Relaxed structures: Fm-3m Pt(111) on P3121 GaPO4(0001)

6 cells of Pt(111) on 2 of GaPO4(0001), with [1-21] along [1-210]; the film is strained by +0.5% and +0.5% in the plane and −0.4% along its normal. The learned potential PET-MAD placed the film on the substrate, for up to three pairs of terminations. DFT then relaxed up to 6 Å on each side of the interface, with the rest of the substrate held and the rest of the film rigid, and the same atoms of each slab alone.

The interface (12 Ga, 48 O, 12 P and 36 Pt atoms), relaxed in r2SCAN+rVV10:
108
Lattice="2.4212 4.1936 0 -7.2635 4.1936 0 0 0 48" pbc="T T F"
O -1.464 2.099 6.837
O -3.895 6.525 7.09
O 0.728 1.826 8.119
P -0.837 1.949 8.136
Ga -5.223 7.281 8.105
O -1.665 5.71 8.205
P -3.115 5.874 8.296
O -3.901 4.631 8.761
O 1.206 4.619 8.777
O -1.217 2.87 9.321
O -3.678 7.025 9.398
Ga -0.253 4.249 10.015
Ga -5.021 4.179 10.106
O -6.046 5.518 10.789
O -1.23 5.543 10.789
O 0.737 3.635 11.493
O -4.097 3.656 11.587
P -3.514 2.301 11.976
P 1.329 2.301 11.976
O -2.047 2.497 12.369
O -4.468 6.691 12.369
O 0.598 1.702 13.182
O -1.823 5.895 13.182
Ga -1.096 1.898 13.815
Ga -3.517 6.092 13.815
O -4.194 4.527 14.448
O 0.649 4.527 14.448
O -1.139 3.021 15.261
O -3.56 7.215 15.261
P -5.078 4.194 15.653
P -0.236 4.194 15.653
O -5.982 5.366 16.046
O -1.139 5.366 16.046
O -4.194 3.86 16.859
O 0.649 3.86 16.859
Ga -3.517 2.295 17.492
Ga 1.325 2.295 17.492
O -1.823 2.492 18.125
O -4.244 6.685 18.125
O 0.374 1.696 18.938
O -2.047 5.89 18.938
P -1.093 1.893 19.331
P -3.514 6.086 19.331
O -4.077 4.718 19.723
O 0.765 4.718 19.723
O -1.246 2.825 20.536
O -3.667 7.018 20.536
Ga -5.071 4.194 21.169
Ga -0.229 4.194 21.169
O -6.089 5.562 21.802
O -1.246 5.562 21.802
O -4.077 3.67 22.615
O 0.765 3.67 22.615
P -3.569 2.284 23.031
P 1.321 2.295 23.02
O -2.109 2.47 23.486
O -4.491 6.712 23.46
O 0.562 1.655 24.187
O -1.922 5.872 24.205
Ga -1.127 1.684 24.789
Ga -3.578 6.12 24.945
O 0.769 4.208 25.305
O -4.512 4.653 25.467
O -1.065 2.798 26.336
O -3.387 7.042 26.501
P -0.011 3.961 26.616
P -4.994 4.116 26.83
O -0.862 5.217 26.882
O -3.694 3.768 27.615
O -5.826 5.093 27.635
O 0.973 3.635 27.701
Ga -2.504 2.369 27.903
Pt -6.15 5.158 29.738
Pt 1.103 3.779 29.778
Pt -1.286 2.411 29.915
Pt -3.734 3.848 30.009
Pt -1.296 5.221 29.988
Pt -3.698 6.587 29.966
Pt -0.431 0.863 32.031
Pt -5.33 6.478 32.1
Pt -2.833 2.338 32.249
Pt -5.289 3.721 32.223
Pt -0.426 3.708 32.174
Pt -2.852 5.143 32.252
Pt 0.37 2.235 34.358
Pt -2.013 3.702 34.431
Pt -4.479 5.081 34.421
Pt 0.412 5.072 34.404
Pt -4.498 7.841 34.387
Pt -2.035 6.496 34.452
Pt -1.239 2.263 36.64
Pt -3.66 3.661 36.64
Pt 1.182 3.661 36.64
Pt -6.082 5.059 36.64
Pt -1.239 5.059 36.64
Pt -3.66 6.456 36.64
Pt -0.43 0.867 38.877
Pt -2.852 2.264 38.877
Pt -5.273 3.662 38.877
Pt -0.43 3.662 38.877
Pt -2.852 5.06 38.877
Pt -5.273 6.458 38.877
Pt 0.379 2.268 41.154
Pt -2.042 3.666 41.154
Pt -4.464 5.064 41.154
Pt 0.379 5.064 41.154
Pt -2.042 6.462 41.154
Pt -4.464 7.86 41.154

The slab of P3121 GaPO4(0001) alone (12 Ga, 48 O and 12 P atoms), relaxed in r2SCAN+rVV10:
72
Lattice="2.4212 4.1936 0 -7.2635 4.1936 0 0 0 34.56" pbc="T T F"
O -1.464 2.099 6.612
O -3.895 6.525 6.866
O 0.728 1.826 7.895
P -0.837 1.949 7.911
Ga -5.223 7.281 7.881
O -1.665 5.71 7.98
P -3.115 5.874 8.071
O -3.901 4.631 8.537
O 1.206 4.619 8.552
O -1.217 2.87 9.097
O -3.678 7.025 9.173
Ga -0.253 4.249 9.791
Ga -5.021 4.179 9.882
O -6.046 5.518 10.565
O -1.23 5.543 10.565
O 0.737 3.635 11.269
O -4.097 3.656 11.363
P -3.514 2.301 11.752
P 1.329 2.301 11.752
O -2.047 2.497 12.145
O -4.468 6.691 12.145
O 0.598 1.702 12.958
O -1.823 5.895 12.958
Ga -1.096 1.898 13.591
Ga -3.517 6.092 13.591
O -4.194 4.527 14.223
O 0.649 4.527 14.223
O -1.139 3.021 15.037
O -3.56 7.215 15.037
P -5.078 4.194 15.429
P -0.236 4.194 15.429
O -5.982 5.366 15.822
O -1.139 5.366 15.822
O -4.194 3.86 16.635
O 0.649 3.86 16.635
Ga -3.517 2.295 17.268
Ga 1.325 2.295 17.268
O -1.823 2.492 17.901
O -4.244 6.685 17.901
O 0.374 1.696 18.714
O -2.047 5.89 18.714
P -1.093 1.893 19.106
P -3.514 6.086 19.106
O -4.077 4.718 19.499
O 0.765 4.718 19.499
O -1.246 2.825 20.312
O -3.667 7.018 20.312
Ga -5.071 4.194 20.945
Ga -0.229 4.194 20.945
O -6.089 5.562 21.578
O -1.246 5.562 21.578
O -4.077 3.67 22.391
O 0.765 3.67 22.391
P -3.543 2.283 22.817
P 1.293 2.296 22.78
O -4.51 6.668 23.192
O -2.108 2.439 23.34
O 0.518 1.685 23.946
O -1.943 5.881 23.975
Ga -3.615 6.08 24.652
Ga -1.048 1.864 24.8
O -4.248 4.472 25.351
O 0.581 4.542 25.43
O -3.785 7.269 26.006
O -1.499 3.308 26.053
P -5.535 4.391 26.446
O -6.425 5.556 26.498
P -0.37 4.419 26.65
Ga -3.265 3.277 26.671
O -1.275 5.705 26.666
O -4.59 4.077 27.664
O 0.136 3.994 27.938

The strained slab of Fm-3m Pt(111) alone (36 Pt atoms), relaxed in r2SCAN+rVV10:
36
Lattice="2.4212 4.1936 0 -7.2635 4.1936 0 0 0 25.6" pbc="T T F"
Pt -1.216 2.239 7.206
Pt -3.637 3.637 7.206
Pt 1.205 3.637 7.206
Pt -6.059 5.035 7.206
Pt -1.216 5.035 7.206
Pt -3.637 6.433 7.206
Pt -0.413 0.831 9.474
Pt -2.835 2.229 9.474
Pt -5.256 3.627 9.474
Pt -0.413 3.627 9.474
Pt -2.835 5.025 9.474
Pt -5.256 6.423 9.474
Pt 0.39 2.221 11.694
Pt -2.031 3.619 11.694
Pt -4.452 5.017 11.694
Pt 0.39 5.017 11.694
Pt -2.031 6.415 11.694
Pt -4.452 7.812 11.694
Pt -1.23 2.209 13.917
Pt -3.652 3.607 13.917
Pt 1.191 3.607 13.917
Pt -6.073 5.005 13.917
Pt -1.23 5.005 13.917
Pt -3.652 6.402 13.917
Pt -0.422 0.813 16.154
Pt -2.843 2.211 16.154
Pt -5.264 3.608 16.154
Pt -0.422 3.608 16.154
Pt -2.843 5.006 16.154
Pt -5.264 6.404 16.154
Pt 0.387 2.214 18.43
Pt -2.034 3.612 18.43
Pt -4.455 5.01 18.43
Pt 0.388 5.01 18.43
Pt -2.034 6.408 18.43
Pt -4.455 7.806 18.43
